Relaxed structures: F-43m LiZnN(110) on P3221 SiO2(10-11)

4 cells of LiZnN(110) on 2 of SiO2(10-11), with [001] along [1-210]; the film is strained by +0.3% and −0.5% in the plane and +0.3% along its normal. The learned potential PET-MAD placed the film on the substrate, for up to three pairs of terminations. DFT then relaxed up to 6 Å on each side of the interface, with the rest of the substrate held and the rest of the film rigid, and the same atoms of each slab alone.

The interface (52 Li, 52 N, 72 O, 36 Si and 52 Zn atoms), relaxed in r2SCAN+rVV10:
264
Lattice="4.874 0 0 0 13.6808 0 0 0 56" pbc="T T F"
O 3.217 0.142 7.377
O 0.78 6.982 7.377
O 3.18 5.485 7.524
O 0.743 12.325 7.524
Si 2.142 6.693 7.988
Si 4.579 13.533 7.988
O 1.702 3.316 8.109
O 4.139 10.157 8.109
Si 2.88 4.304 8.567
Si 0.443 11.144 8.567
O 0.51 1.047 8.722
O 2.947 7.887 8.722
Si 0.67 2.579 9.115
O 4.133 3.442 9.132
Si 3.107 9.419 9.115
O 1.696 10.282 9.132
O 1.983 5.482 9.566
O 4.42 12.323 9.566
O 1.455 2.608 10.564
O 3.892 9.449 10.564
O 3.413 0.697 10.935
O 0.976 7.538 10.935
Si 1.172 5.924 10.956
Si 3.609 12.764 10.956
O 4.59 5.261 11.157
O 2.153 12.101 11.157
Si 2.519 1.904 11.574
Si 0.082 8.745 11.574
O 2.13 5.372 12.132
O 4.567 12.213 12.132
O 3.544 3.045 12.153
O 1.107 9.886 12.153
Si 3.569 4.657 12.28
Si 1.132 11.497 12.28
O 1.675 1.264 12.79
O 4.112 8.105 12.79
O 4.112 5.041 13.748
O 1.675 11.881 13.748
Si 1.132 1.648 14.258
Si 3.569 8.488 14.258
O 1.107 3.26 14.385
O 3.544 10.1 14.385
O 4.529 1.033 14.453
O 2.092 7.874 14.453
Si 0.173 4.455 14.93
Si 2.61 11.295 14.93
O 2.092 1.036 15.406
O 4.529 7.876 15.406
O 1.107 5.65 15.475
O 3.544 12.49 15.475
Si 3.569 0.421 15.601
Si 1.132 7.262 15.601
O 4.112 3.869 16.111
O 1.675 10.709 16.111
O 4.112 0.805 17.07
O 1.675 7.645 17.07
Si 3.569 4.253 17.58
Si 1.132 11.093 17.58
O 3.544 5.864 17.706
O 1.107 12.705 17.706
O 2.092 3.638 17.775
O 4.529 10.478 17.775
Si 0.173 0.219 18.251
Si 2.61 7.059 18.251
O 4.529 3.641 18.728
O 2.092 10.481 18.728
O 1.107 1.414 18.796
O 3.544 8.255 18.796
Si 1.132 3.026 18.923
Si 3.569 9.866 18.923
O 1.675 6.474 19.433
O 4.112 13.314 19.433
O 1.675 3.41 20.391
O 4.112 10.25 20.391
O 2.004 12.956 20.808
Si 1.077 6.756 20.895
Si 3.474 13.616 20.875
O 4.517 6.023 21.03
O 0.943 8.348 21.12
O 3.287 1.497 21.255
Si 0.154 9.664 21.6
Si 2.398 2.77 21.692
O 2.082 6.137 21.997
O 1.2 10.81 22.028
O 4.481 12.955 21.964
Si 1.129 12.419 22.053
O 3.438 3.885 22.234
Si 3.544 5.5 22.215
O 1.292 2.403 22.851
O 4.167 9.329 22.927
O 1.881 12.965 23.357
O 4.147 5.944 23.638
Si 1.002 2.901 24.381
O 1.364 4.488 24.381
Si 3.825 9.867 24.41
O 1.456 7.175 24.499
O 3.83 11.488 24.544
Si 0.535 5.87 24.649
O 2.298 9.537 24.715
Si 2.655 12.657 24.732
O 3.726 0.179 25.085
O 4.408 2.717 25.118
O 1.96 2.117 25.39
Si 1.475 8.428 25.549
O 4.818 9.178 25.536
Si 3.42 1.568 25.878
O 1.579 12.536 25.892
Li 3.644 4.419 26.129
O 4.859 5.84 26.146
Li 4.693 12.274 26.256
N 2.049 8.096 27.086
Li 3.592 6.657 27.167
Li 4.568 9.808 27.421
N 3.264 1.363 27.548
Zn 1.319 6.146 27.64
Zn 2.291 13.091 27.686
N 2.809 4.854 27.778
N 3.406 11.4 27.759
Zn 2.11 3.069 27.94
Zn 2.185 9.937 27.871
Zn 4.769 1.275 28.883
Zn 4.227 4.661 29.208
Li 1.984 7.949 29.188
Zn 4.656 11.662 29.227
N 0.982 13.28 29.309
Li 2.258 1.185 29.441
N 0.749 3.002 29.389
N 0.803 9.819 29.381
Li 1.796 4.761 29.534
N 0.582 6.415 29.479
Li 2.213 11.62 29.512
Zn 4.594 8.159 29.699
Li 4.392 2.903 30.994
Li 4.446 13.368 31.01
Zn 1.965 2.964 31.141
N 3.126 4.704 31.124
Li 4.33 6.283 31.103
N 3.16 8.124 31.079
Zn 2.002 9.831 31.115
Li 4.43 10.014 31.1
N 3.182 1.285 31.157
Zn 1.928 6.425 31.155
N 3.215 11.563 31.154
Zn 2.023 13.279 31.196
Li 1.951 1.292 32.834
Zn 4.388 1.292 32.834
N 0.733 3.002 32.834
Li 1.951 4.712 32.834
Zn 4.388 4.712 32.834
N 0.733 6.422 32.834
Li 1.951 8.132 32.834
Zn 4.388 8.132 32.834
N 0.733 9.842 32.834
Li 1.951 11.552 32.834
Zn 4.388 11.552 32.834
N 0.733 13.262 32.834
N 3.17 1.292 34.557
Zn 1.951 3.002 34.557
Li 4.388 3.002 34.557
N 3.17 4.712 34.557
Zn 1.951 6.422 34.557
Li 4.388 6.422 34.557
N 3.17 8.132 34.557
Zn 1.951 9.842 34.557
Li 4.388 9.842 34.557
N 3.17 11.552 34.557
Zn 1.951 13.262 34.557
Li 4.388 13.262 34.557
Li 1.951 1.292 36.281
Zn 4.388 1.292 36.281
N 0.733 3.002 36.281
Li 1.951 4.712 36.281
Zn 4.388 4.712 36.281
N 0.733 6.422 36.281
Li 1.951 8.132 36.281
Zn 4.388 8.132 36.281
N 0.733 9.842 36.281
Li 1.951 11.552 36.281
Zn 4.388 11.552 36.281
N 0.733 13.262 36.281
N 3.17 1.292 38.004
Zn 1.951 3.002 38.004
Li 4.388 3.002 38.004
N 3.17 4.712 38.004
Zn 1.951 6.422 38.004
Li 4.388 6.422 38.004
N 3.17 8.132 38.004
Zn 1.951 9.842 38.004
Li 4.388 9.842 38.004
N 3.17 11.552 38.004
Zn 1.951 13.262 38.004
Li 4.388 13.262 38.004
Li 1.951 1.292 39.727
Zn 4.388 1.292 39.727
N 0.733 3.002 39.727
Li 1.951 4.712 39.727
Zn 4.388 4.712 39.727
N 0.733 6.422 39.727
Li 1.951 8.132 39.727
Zn 4.388 8.132 39.727
N 0.733 9.842 39.727
Li 1.951 11.552 39.727
Zn 4.388 11.552 39.727
N 0.733 13.262 39.727
N 3.17 1.292 41.45
Zn 1.951 3.002 41.45
Li 4.388 3.002 41.45
N 3.17 4.712 41.45
Zn 1.951 6.422 41.45
Li 4.388 6.422 41.45
N 3.17 8.132 41.45
Zn 1.951 9.842 41.45
Li 4.388 9.842 41.45
N 3.17 11.552 41.45
Zn 1.951 13.262 41.45
Li 4.388 13.262 41.45
Li 1.951 1.292 43.173
Zn 4.388 1.292 43.173
N 0.733 3.002 43.173
Li 1.951 4.712 43.173
Zn 4.388 4.712 43.173
N 0.733 6.422 43.173
Li 1.951 8.132 43.173
Zn 4.388 8.132 43.173
N 0.733 9.842 43.173
Li 1.951 11.552 43.173
Zn 4.388 11.552 43.173
N 0.733 13.262 43.173
N 3.17 1.293 44.871
Zn 1.967 3.003 44.861
Li 4.393 3 44.904
N 3.17 4.713 44.871
Zn 1.967 6.424 44.861
Li 4.393 6.42 44.904
N 3.17 8.133 44.871
Zn 1.967 9.844 44.861
Li 4.393 9.841 44.904
N 3.17 11.553 44.871
Zn 1.967 13.264 44.861
Li 4.393 13.261 44.904
Li 1.898 1.293 46.521
Li 1.898 4.714 46.521
Li 1.898 8.134 46.521
Li 1.898 11.554 46.521
N 0.724 3.002 46.635
N 0.724 6.422 46.635
N 0.724 9.843 46.635
N 0.724 13.263 46.635
Zn 4.365 1.292 46.667
Zn 4.365 4.712 46.667
Zn 4.365 8.132 46.667
Zn 4.365 11.552 46.667
Zn 2.163 3.003 48.104
Zn 2.163 6.424 48.104
Zn 2.163 9.844 48.104
Zn 2.163 13.264 48.104
N 3.14 1.294 48.262
N 3.14 4.714 48.262
N 3.14 8.134 48.262
N 3.14 11.555 48.262
Li 4.378 3.002 48.631
Li 4.378 6.422 48.631
Li 4.378 9.843 48.631
Li 4.378 13.263 48.631

The strained slab of F-43m LiZnN(110) alone (52 Li, 52 N and 52 Zn atoms), relaxed in r2SCAN+rVV10:
156
Lattice="4.874 0 0 0 13.6808 0 0 0 34.56" pbc="T T F"
Li 4.314 3.004 6.651
Li 4.316 6.425 6.655
Li 4.314 9.843 6.652
Li 4.316 13.264 6.655
N 3.081 1.294 7.024
N 3.08 4.713 7.025
N 3.081 8.135 7.025
N 3.082 11.555 7.024
Zn 2.102 3.005 7.184
Zn 2.103 6.425 7.184
Zn 2.102 9.846 7.186
Zn 2.103 13.266 7.184
Zn 4.312 1.294 8.615
Zn 4.311 4.713 8.615
Zn 4.312 8.135 8.616
Zn 4.312 11.554 8.615
N 0.668 3.004 8.653
N 0.668 6.425 8.652
N 0.668 9.846 8.653
N 0.668 13.265 8.653
Li 1.847 1.294 8.769
Li 1.846 4.715 8.768
Li 1.848 8.135 8.769
Li 1.846 11.557 8.768
N 3.112 1.294 10.414
Zn 1.911 3.005 10.428
Li 4.34 3.002 10.377
N 3.112 4.715 10.414
Zn 1.909 6.425 10.427
Li 4.339 6.423 10.376
N 3.112 8.135 10.414
Zn 1.911 9.846 10.428
Li 4.341 9.843 10.377
N 3.112 11.555 10.414
Zn 1.911 13.265 10.428
Li 4.341 13.264 10.376
Li 1.891 1.293 12.112
Zn 4.328 1.293 12.112
N 0.672 3.004 12.112
Li 1.891 4.714 12.112
Zn 4.328 4.714 12.112
N 0.672 6.424 12.112
Li 1.891 8.134 12.112
Zn 4.328 8.134 12.112
N 0.672 9.844 12.112
Li 1.891 11.554 12.112
Zn 4.328 11.554 12.112
N 0.672 13.264 12.112
N 3.11 1.293 13.835
Zn 1.891 3.004 13.835
Li 4.328 3.004 13.835
N 3.11 4.714 13.835
Zn 1.891 6.424 13.835
Li 4.328 6.424 13.835
N 3.11 8.134 13.835
Zn 1.891 9.844 13.835
Li 4.328 9.844 13.835
N 3.11 11.554 13.835
Zn 1.891 13.264 13.835
Li 4.328 13.264 13.835
Li 1.891 1.293 15.558
Zn 4.328 1.293 15.558
N 0.672 3.004 15.558
Li 1.891 4.714 15.558
Zn 4.328 4.714 15.558
N 0.672 6.424 15.558
Li 1.891 8.134 15.558
Zn 4.328 8.134 15.558
N 0.672 9.844 15.558
Li 1.891 11.554 15.558
Zn 4.328 11.554 15.558
N 0.672 13.264 15.558
N 3.11 1.293 17.281
Zn 1.891 3.004 17.281
Li 4.328 3.004 17.281
N 3.11 4.714 17.281
Zn 1.891 6.424 17.281
Li 4.328 6.424 17.281
N 3.11 8.134 17.281
Zn 1.891 9.844 17.281
Li 4.328 9.844 17.281
N 3.11 11.554 17.281
Zn 1.891 13.264 17.281
Li 4.328 13.264 17.281
Li 1.891 1.293 19.005
Zn 4.328 1.293 19.005
N 0.672 3.004 19.005
Li 1.891 4.714 19.005
Zn 4.328 4.714 19.005
N 0.672 6.424 19.005
Li 1.891 8.134 19.005
Zn 4.328 8.134 19.005
N 0.672 9.844 19.005
Li 1.891 11.554 19.005
Zn 4.328 11.554 19.005
N 0.672 13.264 19.005
N 3.11 1.293 20.728
Zn 1.891 3.004 20.728
Li 4.328 3.004 20.728
N 3.11 4.714 20.728
Zn 1.891 6.424 20.728
Li 4.328 6.424 20.728
N 3.11 8.134 20.728
Zn 1.891 9.844 20.728
Li 4.328 9.844 20.728
N 3.11 11.554 20.728
Zn 1.891 13.264 20.728
Li 4.328 13.264 20.728
Li 1.891 1.293 22.451
Zn 4.328 1.293 22.451
N 0.672 3.004 22.451
Li 1.891 4.714 22.451
Zn 4.328 4.714 22.451
N 0.672 6.424 22.451
Li 1.891 8.134 22.451
Zn 4.328 8.134 22.451
N 0.672 9.844 22.451
Li 1.891 11.554 22.451
Zn 4.328 11.554 22.451
N 0.672 13.264 22.451
N 3.11 1.295 24.148
Zn 1.907 3.005 24.139
N 3.11 4.715 24.148
Zn 1.907 6.425 24.139
N 3.11 8.135 24.148
Zn 1.907 9.846 24.139
N 3.11 11.555 24.148
Zn 1.907 13.266 24.139
Li 4.333 3.002 24.182
Li 4.333 6.422 24.182
Li 4.333 9.842 24.182
Li 4.333 13.263 24.182
Li 1.838 1.295 25.799
Li 1.838 4.715 25.799
Li 1.838 8.136 25.799
Li 1.838 11.556 25.799
Zn 4.305 1.293 25.945
N 0.664 3.004 25.912
Zn 4.305 4.713 25.945
N 0.664 6.424 25.912
Zn 4.305 8.134 25.945
N 0.664 9.844 25.912
Zn 4.305 11.554 25.945
N 0.664 13.265 25.912
Zn 2.103 3.005 27.382
Zn 2.103 6.425 27.382
Zn 2.103 9.846 27.382
Zn 2.103 13.266 27.382
N 3.08 1.296 27.54
N 3.08 4.716 27.54
N 3.08 8.136 27.54
N 3.08 11.556 27.54
Li 4.318 3.004 27.909
Li 4.318 6.424 27.909
Li 4.318 9.844 27.909
Li 4.318 13.265 27.909
